Relaxed point defects in CsSnI3 (P4/mbm)

Each is one defect in a periodic cell, named by the atoms that it adds and removes. Nearby atoms may have rearranged, and its site needn't be the most stable one. Unless it was free, the lattice is the bulk crystal's, which may come from another functional.

Te in place of one I atom (Cs10I29Sn10Te, charge -1), relaxed in r2SCAN+rVV10:
50
Lattice="8.5668 -8.5668 0 8.5668 8.5668 -6.2538 8.5668 0 12.5075" pbc="T T T"
Sn 17.125 0.025 -6.007
Cs 13.077 0.144 -3.176
I 12.893 -4.099 -3.129
Te 17.205 0.07 -3.14
I 12.744 4.322 -3.128
Cs 8.522 4.55 -3.115
Sn 17.118 0.034 -0.285
I 2.624 1.692 -0.183
I 11.216 1.639 -0.135
I 6.942 2.658 -0.112
I 6.915 -5.9 -0.016
Sn 4.292 -4.261 -0.001
Sn 12.851 -4.276 -0.013
I 10.227 -2.623 0.039
Sn 8.574 0.009 0.002
I 15.445 2.648 -0.02
Sn 12.835 4.274 -0.008
I 14.517 -1.657 0.088
I 10.247 5.984 0.132
I 5.941 -1.64 0.199
I 19.743 1.719 0.171
I 12.73 -4.412 3.12
Cs 8.572 -4.313 3.133
Cs 16.831 -4.079 3.082
Cs 21.168 -0.355 3.096
Cs 12.746 0.028 3.128
I 8.608 0.15 3.111
I 12.915 4.112 3.133
Cs 17.285 4.114 3.112
Cs 4.072 -0.012 3.168
I 17.015 0.071 3.161
I 18.805 -2.645 6.126
I 14.501 -1.641 6.146
I 15.496 -5.918 6.246
I 5.927 -1.657 6.175
I 23.08 -1.665 6.203
Sn 17.145 0.008 6.203
I 19.8 1.653 6.162
I 18.8 5.962 6.169
Sn 12.873 -4.295 6.273
I 10.25 -2.611 6.259
Sn 8.558 -0.001 6.337
I 15.539 2.659 6.349
Sn 12.885 4.29 6.255
I 11.21 1.669 6.437
I 8.452 -0.105 9.346
Cs 17.388 -4.491 9.36
I 13.023 -4.225 9.387
Cs 12.904 -0.16 9.404
I 17.103 -0.184 9.381

Te in place of one I atom (Cs10I29Sn10Te, charge +1), relaxed in r2SCAN+rVV10:
50
Lattice="8.5668 -8.5668 0 8.5668 8.5668 -6.2538 8.5668 0 12.5075" pbc="T T T"
Sn 12.806 4.329 -6.175
Sn 17.055 0.06 -5.686
Cs 12.656 -0.152 -3.224
I 12.814 4.314 -3.175
Cs 8.774 4.183 -3.072
Te 17.516 -0.379 -2.976
I 11.007 -6.738 -0.154
I 10.302 -2.495 -0.132
Sn 17.104 0.007 -0.147
I 11.12 1.776 -0.11
I 15.446 2.583 -0.087
I 6.033 -1.774 0.029
I 14.571 -1.685 -0.012
Sn 8.585 0.037 0.016
I 6.801 2.566 0.003
I 6.779 -6.135 0.102
Sn 12.813 -4.269 0.068
I 19.647 1.769 0.125
Sn 12.878 4.326 0.056
I 10.276 6.045 0.288
Cs 8.483 -4.124 3.035
I 8.638 0.037 3.005
Cs 12.821 0.085 3.044
I 12.741 -4.262 3.081
Cs 21.366 -0.082 3.09
I 17.027 0.052 3.09
Cs 4.392 0.207 3.055
I 12.977 4.226 3.059
Cs 16.973 -4.259 3.182
Cs 17.2 4.199 3.169
I 5.956 -1.671 6.123
I 18.94 6.043 6.078
I 15.384 -6.01 6.247
I 18.854 -2.521 6.247
I 14.562 -1.721 6.159
Sn 17.102 -0.012 6.201
I 11.131 1.774 6.227
I 19.607 1.792 6.177
I 14.71 6.771 6.162
I 10.261 -2.566 6.26
I 15.428 2.584 6.315
Sn 12.871 4.286 6.331
Sn 12.819 -4.289 6.354
Sn 8.567 0 6.415
I 8.563 -0.017 9.33
I 17.014 -0.026 9.257
I 12.871 4.26 9.32
Cs 17.179 -4.456 9.387
I 13.008 -4.24 9.351
Cs 12.87 -0.038 9.393

Te in place of one I atom (Cs10I29Sn10Te, atomic moments summing to 0.7 μB), relaxed in r2SCAN+rVV10:
50
Lattice="8.5668 -8.5668 0 8.5668 8.5668 -6.2538 8.5668 0 12.5075" pbc="T T T"
Sn 17.12 0.015 -6.019
Cs 13.046 0.101 -3.161
I 12.907 -4.092 -3.132
Te 17.209 0.072 -3.147
I 12.761 4.317 -3.131
Cs 8.535 4.52 -3.108
Sn 17.131 0.026 -0.304
I 2.581 1.719 -0.183
I 11.182 1.685 -0.126
I 6.881 2.598 -0.104
I 6.907 -5.944 -0.033
Sn 4.307 -4.261 0
Sn 12.842 -4.281 -0.016
I 10.233 -2.612 0.046
Sn 8.567 -0.001 -0.005
I 15.416 2.597 -0.022
Sn 12.833 4.267 -0.012
I 5.938 -1.651 0.148
I 14.566 -1.702 0.088
I 10.271 6.028 0.146
I 19.669 1.74 0.152
I 12.707 -4.4 3.129
Cs 8.553 -4.291 3.146
Cs 16.84 -4.094 3.092
Cs 21.167 -0.31 3.105
Cs 12.744 0.007 3.125
I 8.604 0.112 3.139
I 17.001 0.076 3.106
I 12.916 4.117 3.123
Cs 17.265 4.152 3.122
Cs 4.117 0.025 3.169
I 18.831 -2.613 6.114
I 14.526 -1.695 6.131
I 5.977 -1.687 6.194
Sn 17.153 0.01 6.193
I 19.765 1.681 6.211
Sn 12.881 4.276 6.247
I 18.837 5.992 6.175
I 14.609 6.861 6.194
I 15.465 -5.954 6.263
Sn 12.875 -4.29 6.272
I 10.278 -2.576 6.27
Sn 8.55 -0.004 6.338
I 11.202 1.711 6.424
I 15.507 2.63 6.363
Cs 17.358 -4.444 9.353
I 12.987 -4.23 9.391
I 17.101 -0.183 9.362
I 8.53 -0.085 9.407
Cs 12.918 -0.111 9.39

One I vacancy (Cs10I29Sn10, charge +1), relaxed in r2SCAN+rVV10:
49
Lattice="8.5668 -8.5668 0 8.5668 8.5668 -6.2538 8.5668 0 12.5075" pbc="T T T"
Cs 12.404 -0.357 -3.122
Cs 8.841 3.887 -3.129
I 12.845 4.261 -3.127
I 10.272 -2.562 -0.075
I 14.524 -1.665 -0.105
I 10.236 5.958 -0.094
Sn 12.851 -4.281 -0.002
Sn 8.569 0.007 -0.005
I 11.137 1.726 -0.046
I 15.485 2.607 -0.04
Sn 12.87 4.307 -0.011
I 6.896 -5.971 0.09
I 6.008 -1.731 0.057
Sn 17.126 -0.013 0.111
I 2.6 1.672 0.107
I 6.869 2.581 0.07
I 12.86 -4.159 3.123
Cs 8.288 -3.874 3.118
Cs 12.868 -0.031 3.099
I 17.16 -0.044 3.056
Cs 21.436 0.003 3.119
I 8.722 0.07 3.13
Cs 4.742 0.366 3.117
Cs 8.707 4.273 3.134
Cs 17.151 4.27 3.128
I 12.866 4.378 3.125
I 11.182 -6.938 6.15
I 15.439 -6 6.176
Sn 12.827 -4.314 6.245
I 6.029 -1.692 6.189
Sn 8.626 0.02 6.203
I 11.188 1.707 6.211
I 15.438 2.583 6.213
I 10.272 -2.588 6.288
I 18.829 -2.58 6.346
I 14.535 -1.721 6.288
Sn 17.088 -0.025 6.295
I 19.677 1.691 6.289
Sn 12.881 4.307 6.258
Sn 21.399 4.262 6.264
I 18.801 5.965 6.293
I 23.099 -1.641 6.361
I 12.843 -4.366 9.383
Cs 16.996 -4.273 9.385
I 16.979 -0.057 9.368
I 8.553 0.033 9.448
Cs 12.838 0.019 9.406
I 12.828 4.161 9.385
Sn 8.576 0.012 12.394

One I vacancy (Cs10I29Sn10, charge -1), relaxed in r2SCAN+rVV10:
49
Lattice="8.5668 -8.5668 0 8.5668 8.5668 -6.2538 8.5668 0 12.5075" pbc="T T T"
Sn 12.908 4.199 -6.213
I 10.401 6.179 -5.696
Sn 17.171 -0.056 -4.857
I 8.478 0.297 -3.1
Cs 8.088 4.146 -3.111
I 13.286 4.226 -3.127
Cs 12.431 0.238 -2.905
Sn 17.132 0.015 -1.553
I 10.346 6.282 -0.823
I 14.71 -1.879 -0.637
I 10.374 -2.432 -0.361
I 6.116 -1.872 -0.333
I 15.231 2.448 -0.062
Sn 12.836 -4.25 0.011
Sn 8.549 0.036 0.023
Sn 12.932 4.421 -0.002
I 6.721 -6.238 0.151
I 14.459 7.073 0.209
I 10.964 1.977 0.288
I 6.712 2.486 0.361
I 10.935 -6.64 0.727
Cs 13.417 0.379 2.935
Cs 17.466 3.594 2.897
Cs 8.81 -4.163 3.018
I 13.018 -3.451 3.037
Cs 4.522 -0.35 2.984
Cs 8.935 4.352 2.978
I 8.5 -0.316 3.094
I 17.28 -0.311 3.13
I 12.942 4.547 3.197
Cs 21.902 -0.124 3.77
I 10.944 -6.639 5.31
I 15.49 -5.807 5.929
I 11.236 1.606 5.914
I 15.446 2.552 5.984
Sn 12.826 -4.224 6.059
Sn 17.1 -0.09 6.181
Sn 8.536 0.107 6.343
I 19.599 1.74 6.279
Sn 12.83 4.19 6.417
I 18.815 -2.67 6.523
I 10.185 -2.556 6.489
I 14.419 -1.625 6.542
I 23.156 -1.854 7.149
I 12.786 -4.636 9.285
Cs 16.746 -4.23 9.441
I 8.56 0.399 9.361
I 12.631 3.498 9.444
Cs 12.272 -0.376 9.516

One I vacancy (Cs10I29Sn10, atomic moments summing to 0.4 μB), relaxed in r2SCAN+rVV10:
49
Lattice="8.5668 -8.5668 0 8.5668 8.5668 -6.2538 8.5668 0 12.5075" pbc="T T T"
I 12.715 -4.072 -3.135
I 17.115 0.141 -3.128
Cs 12.982 0.169 -3.117
I 12.739 4.17 -3.121
Cs 8.185 4.755 -3.015
I 2.546 1.714 -0.164
I 6.708 2.375 -0.105
I 6.911 -5.951 -0.034
Sn 12.679 -4.141 0.004
I 14.536 -1.66 0.015
Sn 8.663 -0.046 -0.019
Sn 17.157 0.039 0.006
I 15.481 2.632 0.021
Sn 12.837 4.272 -0.014
I 6.071 -1.816 0.092
I 11.243 1.63 0.078
I 10.223 5.94 0.095
Cs 16.895 -4.292 2.996
Cs 4.528 0.352 2.97
I 12.804 -4.18 3.127
Cs 8.185 -3.993 3.138
Cs 21.424 -0.102 3.053
I 8.693 0.047 3.131
I 17.083 0.089 3.145
I 13.047 4.254 3.141
Cs 13.017 0.156 3.233
Cs 17.172 4.207 3.267
I 18.765 -2.746 6.014
I 5.925 -1.672 6.038
I 15.392 -6.027 6.149
I 11.225 -6.957 6.191
I 19.78 1.581 6.19
Sn 21.372 4.241 6.243
Sn 12.848 4.26 6.248
Sn 12.796 -4.284 6.276
I 10.143 -2.709 6.275
I 14.532 -1.717 6.317
I 23.083 -1.704 6.316
Sn 17.18 -0.082 6.285
Sn 8.562 -0.046 6.264
I 11.187 1.621 6.433
I 18.801 5.947 6.352
I 15.476 2.525 6.55
Cs 17.298 -4.593 9.231
I 12.819 -4.376 9.381
I 17.426 -0.416 9.391
I 8.387 -0.127 9.377
Cs 13.373 0.318 9.452
Sn 17.125 -8.56 12.498
